Relaxed surfaces of Sr2TiO4 (I4/mmm)

Miller indices refer to the conventional cell with roughly a = 3.9 Å, c = 12.6 Å. A slab's termination, or an adsorbate's site, needn't be the most stable one. Unless it was free, the lattice is the bulk crystal's, which may come from another functional.

A (001) slab (8 O, 4 Sr and 2 Ti atoms), relaxed in RPBE:
14
Lattice="3.961 0 0 0 3.961 0 0 0 25.8139" pbc="T T F"
O 0 0 7.717
Sr 1.98 1.98 7.897
Ti 0 0 9.684
O 1.98 0 9.696
O 0 1.98 9.696
Sr 1.98 1.98 11.582
O 0 0 11.727
O 1.98 1.98 14.087
Sr 0 0 14.232
O 1.98 0 16.118
O 0 1.98 16.118
Ti 1.98 1.98 16.13
Sr 0 0 17.917
O 1.98 1.98 18.097

A (001) slab with CO added as an adsorbate (1 C, 17 O, 8 Sr and 4 Ti atoms), relaxed in RPBE with the first 18 atoms held:
30
Lattice="3.961 3.961 0 -3.961 3.961 0 0 0 25.8139" pbc="T T F"
O 0 0 6.467
O 0 3.961 6.467
Sr -1.98 1.98 6.647
Sr 1.98 1.98 6.647
Ti 0 0 8.434
O 0 1.98 8.446
O -1.98 3.961 8.446
Ti 0 3.961 8.434
O 1.98 3.961 8.446
O 0 5.941 8.446
Sr -1.98 1.98 10.332
Sr 1.98 1.98 10.332
O 0 0 10.477
O 0 3.961 10.477
O -1.98 1.98 12.837
O 1.98 1.98 12.837
Sr 0 0 12.982
Sr 0 3.961 12.982
Ti -1.976 5.931 14.72
O 0.001 2.003 14.8
O 1.907 3.952 14.815
Ti -1.928 1.929 14.959
O -2.003 4.024 14.952
O -0.073 5.982 14.972
O -1.89 1.907 16.793
Sr 0.038 3.93 16.772
O 1.703 2.223 17.091
Sr -3.841 3.866 17.06
C -1.794 5.405 18.132
O -0.714 5.829 18.643

A (001) slab with CO added as an adsorbate (1 C, 17 O, 8 Sr and 4 Ti atoms), relaxed in RPBE with the first 18 atoms held:
30
Lattice="3.961 3.961 0 -3.961 3.961 0 0 0 25.8139" pbc="T T F"
O 0 0 6.467
O 0 3.961 6.467
Sr -1.98 1.98 6.647
Sr 1.98 1.98 6.647
Ti 0 0 8.434
O 0 1.98 8.446
O -1.98 3.961 8.446
Ti 0 3.961 8.434
O 1.98 3.961 8.446
O 0 5.941 8.446
Sr -1.98 1.98 10.332
Sr 1.98 1.98 10.332
O 0 0 10.477
O 0 3.961 10.477
O -1.98 1.98 12.837
O 1.98 1.98 12.837
Sr 0 0 12.982
Sr 0 3.961 12.982
O -0.004 1.979 14.868
O -1.981 3.964 14.866
O 1.976 3.971 14.873
Ti -1.979 5.928 14.888
Ti 1.981 5.928 14.871
O 0.002 5.953 14.872
Sr -0.005 3.946 16.697
Sr 0.004 7.914 16.658
O 1.978 1.984 16.835
O -1.969 2.004 16.859
C 1.042 5.01 19.354
O 1.594 5.594 20.167

A (001) slab (16 O, 8 Sr and 4 Ti atoms), relaxed in RPBE with the first 18 atoms held:
28
Lattice="3.961 3.961 0 -3.961 3.961 0 0 0 25.8139" pbc="T T F"
O 0 0 6.467
O 0 3.961 6.467
Sr -1.98 1.98 6.647
Sr 1.98 1.98 6.647
Ti 0 0 8.434
O 0 1.98 8.446
O -1.98 3.961 8.446
Ti 0 3.961 8.434
O 1.98 3.961 8.446
O 0 5.941 8.446
Sr -1.98 1.98 10.332
Sr 1.98 1.98 10.332
O 0 0 10.477
O 0 3.961 10.477
O -1.98 1.98 12.837
O 1.98 1.98 12.837
Sr 0 0 12.982
Sr 0 3.961 12.982
Ti -1.96 2.001 14.883
O -0.008 1.957 14.87
Ti 2 2.003 14.883
O -1.975 3.954 14.872
O 1.956 3.953 14.871
O -0.007 5.948 14.872
Sr 0.028 0.028 16.668
Sr 0.025 3.991 16.668
O 1.966 1.966 16.848
O 1.967 5.926 16.847
